Relaxed structures from a DFT study of Si on Mo's site in a stack of amorphous SiO2 between Mo(110) electrodes with 1.8 more O per nm²

They can include metastable forms and reference structures, such as a clean host or a free molecule. Learned potentials proposed many of the starting structures, and made any amorphous part.

A periodic cell (Mo79O88Si43), relaxed in r2SCAN:
210
Lattice="10.3305 0 0 -0.961 10.8722 0 0.6395 -0.0669 28.3016" pbc="T T T"
Mo 8.022 3.149 0.043
Mo 5.347 3.808 0.043
Mo 2.794 4.343 0.042
Mo 5.136 6.478 0.022
Mo 2.468 7.243 0.04
Mo 7.39 8.601 0.03
Mo -0.439 10.724 0.036
Mo 8.187 0.508 0.118
Mo 2.97 1.764 0.085
Mo 7.765 5.913 0.098
Mo -0.089 7.823 0.062
Mo 2.121 9.907 0.14
Mo 4.41 0.042 2.152
Mo 9.394 1.435 2.212
Mo 6.76 2.139 2.223
Mo 4.175 2.775 2.226
Mo 1.474 3.477 2.203
Mo 9.168 4.152 2.221
Mo 6.549 4.833 2.217
Mo 3.906 5.511 2.161
Mo 1.242 6.186 2.231
Mo 8.935 6.86 2.195
Mo 6.261 7.558 2.182
Mo 3.657 8.215 2.212
Mo 1.011 8.922 2.22
Mo 8.705 9.577 2.173
Mo 6.047 10.29 2.18
Mo 1.696 0.775 2.261
Mo 8.225 0.429 4.444
Mo 5.585 1.084 4.431
Mo 2.933 1.765 4.419
Mo 5.328 3.824 4.447
Mo 2.699 4.497 4.427
Mo 5.09 6.534 4.431
Mo 2.471 7.213 4.423
Mo -0.202 7.907 4.441
Mo 7.493 8.58 4.427
Mo 4.855 9.258 4.418
Mo 2.21 9.926 4.441
Mo -0.445 10.635 4.443
Mo 0.271 2.487 4.466
Mo 8 3.137 4.46
Mo 0.028 5.197 4.459
Mo 7.745 5.841 4.455
Mo 4.378 0.071 6.617
Mo 1.488 3.519 6.611
Mo 6.308 7.558 6.6
Mo 1.033 8.939 6.634
Mo 1.721 0.785 6.666
Mo 9.42 1.448 6.742
Mo 6.755 2.095 6.684
Mo 4.113 2.787 6.66
Mo 6.515 4.795 6.66
Mo 3.881 5.52 6.688
Mo 1.252 6.229 6.682
Mo 8.923 6.926 6.665
Mo 3.664 8.217 6.683
Mo 8.72 9.62 6.728
Mo 6.085 10.235 6.69
Mo 9.173 4.148 6.798
Mo 5.469 1.005 8.727
Si 0.57 2.351 8.659
Mo 2.985 1.731 8.77
Mo 0.272 5.345 8.821
Mo 7.705 6.025 8.756
Mo 5.165 6.492 8.78
Mo 4.898 9.282 8.752
Mo 2.188 9.953 8.767
Mo 8.218 0.503 8.933
Mo 2.634 4.435 8.858
Mo -0.214 7.948 8.858
Mo -0.362 10.541 8.944
Mo 7.667 2.796 8.986
Mo 5.226 3.887 8.965
Mo 2.566 7.376 8.995
Mo 7.407 8.538 9.021
O 8.879 4.353 9.097
O 9.475 6.456 10.344
O 9.564 0.274 10.53
O 6.396 3.244 10.632
O 4.087 6.923 10.568
Si 1.241 8.726 10.845
Si 4.252 5.306 10.923
O 7.179 8.529 10.95
O 2.674 4.888 11.3
O 1.813 9.913 11.821
Si 9.855 6.598 11.938
O 0.728 7.684 12.019
Si 9.677 0.466 12.136
Si 6.502 3.949 12.095
O 5.258 4.989 12.211
O 8.1 4.396 12.289
O 0.24 5.198 12.42
Si 7.606 8.536 12.5
O 0.849 0.762 12.594
O 8.837 1.759 12.63
Si 1.759 4.663 12.625
O 8.595 7.244 12.755
O 8.314 9.954 12.856
O 1.849 3.095 12.973
O 4.048 9.91 13.062
Si 8.324 3.111 13.344
Si 2.454 10.125 13.278
O 6.671 2.928 13.386
O 6.323 8.52 13.495
Si 1.696 1.629 13.639
O 3.064 0.769 13.804
O 2.432 5.477 13.83
Si 5.102 9.333 14.154
O 1.952 9.052 14.412
O 9.205 3.454 14.656
O 5.502 10.666 14.996
O 0.954 1.869 15.073
O 4.33 8.277 15.105
Si 2.384 5.28 15.432
O 5.327 2.304 15.517
Si 2.791 8.3 15.596
Si 0.087 3.099 15.714
O 3.759 4.52 15.831
O 1.076 4.393 15.875
Si 6.239 1.03 15.987
O 2.289 6.802 15.986
O 7.722 1.546 16.345
Si 4.907 3.573 16.443
O 6.275 4.391 16.85
O 2.706 9.207 16.93
O 9.812 2.651 17.173
O 5.242 6.746 17.328
O 5.552 0.572 17.385
Si 8.675 1.557 17.642
O 0.299 9.8 17.706
O 4.296 2.944 17.806
Si 6.398 5.664 17.846
O 9.311 0.096 17.883
O 7.95 6.126 18.06
Si 1.854 9.961 18.054
O 3.126 0.666 18.239
Si 4.531 1.438 18.321
Si 9.351 9.996 18.668
Si 4.465 6.634 18.785
O 2.901 6.181 18.88
O 8.703 8.527 18.863
O 7.805 1.816 19.012
O 0.188 6.564 19.079
Si 8.919 6.943 19.115
O 5.578 5.503 19.291
O 4.688 8.055 19.484
O 2.181 9.303 19.472
O 5.231 1.509 19.775
Si 1.593 6.243 19.879
Si 6.776 1.118 20.086
O 5.872 10.363 20.11
O 9.804 10.669 20.083
O 8.365 6.63 20.597
O 1.409 4.843 20.674
Si 5.191 9.008 20.674
O 1.963 7.323 21.034
Si 2.305 8.907 21.018
O 6.349 8.243 21.493
O 3.816 9.261 21.535
O 7.12 1.649 21.563
Si -0.209 10.484 21.669
Si 7.366 7.012 21.79
O 1.166 9.655 21.874
Si 1.272 4.311 22.191
O 6.513 5.728 22.207
O 8.793 9.749 22.243
O 10.277 3.37 22.317
O 0.991 0.978 22.498
O 2.527 3.336 22.608
Si 7.413 1.546 23.131
O 8.218 7.416 23.108
Si 10.353 2.034 23.252
O 4.894 4.166 23.259
O 1.236 5.542 23.254
O 8.967 1.214 23.397
Si 5.768 5.466 23.6
Si 8.366 8.947 23.578
O 7.248 2.998 23.784
Si 3.561 3.498 23.839
O 6.461 0.484 23.894
O 4.839 6.69 24.062
O 7.027 9.356 24.391
O 9.651 9.094 24.557
O 3.986 2.215 24.733
O 0.476 2.543 24.73
O 4.333 9.105 24.706
O 6.813 5.238 24.842
Si 1.762 5.629 24.807
O 2.942 4.53 24.916
Si 5.638 10.072 24.878
O 2.442 7.117 25.031
Si 4.026 7.569 25.14
Si 7.244 3.728 25.204
O 0.473 5.075 25.689
O 8.66 3.564 25.984
O 6.069 3.071 26.136
Si 10.381 3.453 26.053
Si 9.768 9.032 26.135
Si 4.504 2.357 26.302
O 5.696 10.464 26.457
O 4.596 7.425 26.694
O 9.281 7.611 26.811
O 0.913 9.317 26.765
O 8.822 10.128 26.925
O 2.474 5.594 27.216
Mo 5.531 9.128 28.129
Mo 6.184 0.906 28.231
Mo 0.902 2.427 28.296
Mo 0.776 5.126 28.27

A periodic cell (Mo80O88Si42), relaxed in r2SCAN:
210
Lattice="10.3305 0 0 -0.961 10.8722 0 0.6395 -0.0669 28.3016" pbc="T T T"
Mo 0.313 2.497 0.015
Mo 0.192 5.188 -0.001
Mo -0.383 10.723 0.05
Mo 8.237 0.52 0.149
Mo 3.025 1.764 0.121
Mo 8.074 3.153 0.066
Mo 5.396 3.82 0.077
Mo 2.843 4.346 0.074
Mo 7.826 5.935 0.121
Mo 5.188 6.485 0.056
Mo 2.531 7.243 0.073
Mo -0.012 7.85 0.086
Mo 7.44 8.614 0.069
Mo 2.185 9.911 0.18
Mo 4.471 0.046 2.194
Mo 9.457 1.436 2.232
Mo 1.543 3.477 2.239
Mo 9.226 4.156 2.245
Mo 6.597 4.842 2.244
Mo 3.962 5.519 2.215
Mo 8.987 6.861 2.219
Mo 6.315 7.571 2.215
Mo 8.767 9.579 2.202
Mo 6.101 10.307 2.219
Mo 1.761 0.776 2.285
Mo 6.815 2.154 2.258
Mo 4.229 2.784 2.261
Mo 1.3 6.181 2.26
Mo 3.713 8.223 2.251
Mo 1.068 8.916 2.253
Mo 8.273 0.439 4.467
Mo 5.64 1.108 4.48
Mo 2.994 1.766 4.466
Mo 0.343 2.477 4.491
Mo 8.052 3.138 4.46
Mo 5.396 3.826 4.507
Mo 2.759 4.492 4.473
Mo 0.108 5.186 4.483
Mo 7.792 5.867 4.471
Mo 5.147 6.545 4.471
Mo 2.526 7.211 4.478
Mo -0.125 7.896 4.465
Mo 7.541 8.585 4.454
Mo 4.916 9.26 4.476
Mo 2.28 9.936 4.487
Mo -0.378 10.63 4.473
Mo 4.442 0.099 6.684
Mo 1.793 0.783 6.713
Mo 9.49 1.452 6.747
Mo 4.197 2.787 6.748
Mo 1.542 3.483 6.674
Mo 9.229 4.182 6.726
Mo 6.586 4.838 6.687
Mo 3.952 5.539 6.743
Mo 1.297 6.196 6.735
Mo 8.977 6.891 6.688
Mo 6.374 7.58 6.697
Mo 3.723 8.229 6.73
Mo 1.098 8.925 6.672
Mo 8.794 9.613 6.671
Mo 6.106 10.28 6.707
Mo 6.823 2.134 6.779
Mo 2.998 1.787 8.79
Mo 0.113 5.092 8.831
Mo -0.189 7.928 8.842
Mo 4.911 9.386 8.77
Mo 2.323 10.004 8.842
Mo 8.426 0.325 8.904
Mo 0.297 2.458 8.894
Mo 8.008 3.213 8.891
Mo 2.631 4.441 8.895
Mo 7.769 5.858 8.855
Mo 5.206 6.491 8.871
Mo 7.467 8.639 8.949
Mo -0.291 10.506 8.893
Mo 5.256 3.945 9.016
Mo 2.587 7.374 8.982
Mo 5.723 1.209 9.092
O 7.456 1.609 10.041
O 9.423 6.308 10.293
O 10.008 0.79 10.416
O 4.061 6.902 10.632
O 5.478 2.785 10.816
O 6.932 8.098 10.8
Si 1.217 8.677 10.812
Si 4.204 5.294 10.976
O 2.599 4.842 11.254
O 1.759 9.899 11.773
Si 9.8 6.545 11.885
Si 9.727 0.465 12.01
O 7.812 4.018 11.962
O 0.668 7.628 11.976
Si 6.165 3.596 12.052
O 8.247 9.843 12.205
O 5.143 4.867 12.274
Si 7.487 8.417 12.277
O 0.128 5.133 12.395
Si 1.649 4.561 12.549
O 8.758 1.579 12.631
O 8.514 7.181 12.662
O 1.653 2.966 12.785
O 0.743 0.529 12.864
O 4.018 9.935 12.977
Si 8.174 2.954 13.217
Si 2.426 10.157 13.216
O 6.543 2.735 13.421
O 6.337 8.628 13.407
O 3.058 0.809 13.744
Si 1.637 1.594 13.654
O 2.365 5.305 13.775
Si 5.069 9.367 14.077
O 1.929 9.093 14.356
O 9.103 3.403 14.49
O 4.304 8.28 15.005
O 5.401 10.684 14.969
O 0.966 1.969 15.087
Si 2.27 5.263 15.385
O 5.198 2.304 15.548
Si 2.768 8.312 15.52
Si 10.291 3.147 15.624
O 0.89 4.484 15.809
O 3.604 4.492 15.893
O 2.234 6.815 15.854
Si 6.146 1.04 15.974
O 7.636 1.547 16.314
Si 4.796 3.576 16.475
O 6.173 4.408 16.826
O 2.677 9.197 16.873
O 9.691 2.704 17.086
O 5.185 6.774 17.313
O 5.507 0.57 17.392
Si 8.607 1.575 17.596
O 0.272 9.808 17.673
O 9.296 0.135 17.831
Si 6.335 5.678 17.823
O 4.248 2.943 17.863
O 7.892 6.131 18.039
Si 1.832 9.942 18.016
O 3.099 0.642 18.251
Si 4.497 1.428 18.346
Si 9.316 10.015 18.623
Si 4.416 6.656 18.775
O 8.664 8.541 18.798
O 2.848 6.217 18.866
O 7.762 1.819 18.988
O 0.137 6.566 19.079
Si 8.868 6.96 19.085
O 5.518 5.512 19.268
O 2.154 9.25 19.42
O 4.674 8.064 19.486
O 5.208 1.49 19.797
Si 1.548 6.261 19.881
Si 6.762 1.119 20.088
O 5.87 10.364 20.107
O 9.746 10.671 20.055
O 8.31 6.676 20.569
O 1.398 4.863 20.688
Si 5.167 9.021 20.675
O 1.918 7.339 21.038
Si 2.275 8.919 20.985
O 6.306 8.259 21.525
O 3.779 9.289 21.507
O 7.129 1.647 21.564
Si -0.237 10.514 21.639
Si 7.342 7.037 21.792
O 1.146 9.697 21.823
Si 1.283 4.339 22.212
O 6.515 5.738 22.214
O 10.28 3.411 22.348
O 8.793 9.773 22.262
O 0.976 1.015 22.452
O 2.535 3.356 22.628
Si 7.422 1.552 23.136
O 8.219 7.432 23.095
Si 10.363 2.058 23.257
O 4.907 4.174 23.271
O 1.263 5.57 23.275
O 8.979 1.236 23.409
Si 5.786 5.47 23.615
Si 8.38 8.953 23.591
O 7.251 3.001 23.794
O 6.48 0.485 23.905
Si 3.576 3.509 23.859
O 4.864 6.695 24.088
O 7.05 9.363 24.416
O 9.663 9.069 24.577
O 0.505 2.543 24.738
O 4.358 9.112 24.732
O 4.009 2.232 24.761
O 6.842 5.241 24.849
Si 1.79 5.644 24.828
O 2.967 4.544 24.936
Si 5.661 10.08 24.901
O 2.471 7.127 25.065
Si 7.274 3.731 25.215
Si 4.057 7.576 25.17
O 0.507 5.079 25.713
O 8.694 3.569 25.989
Si 10.414 3.453 26.067
O 6.107 3.08 26.163
Si 9.792 9.018 26.156
Si 4.538 2.376 26.329
O 5.726 10.472 26.479
O 4.64 7.432 26.72
O 0.942 9.304 26.772
O 9.312 7.603 26.854
O 8.862 10.125 26.952
O 2.523 5.602 27.247
Mo 6.235 0.908 28.248
Mo 5.57 9.14 28.163
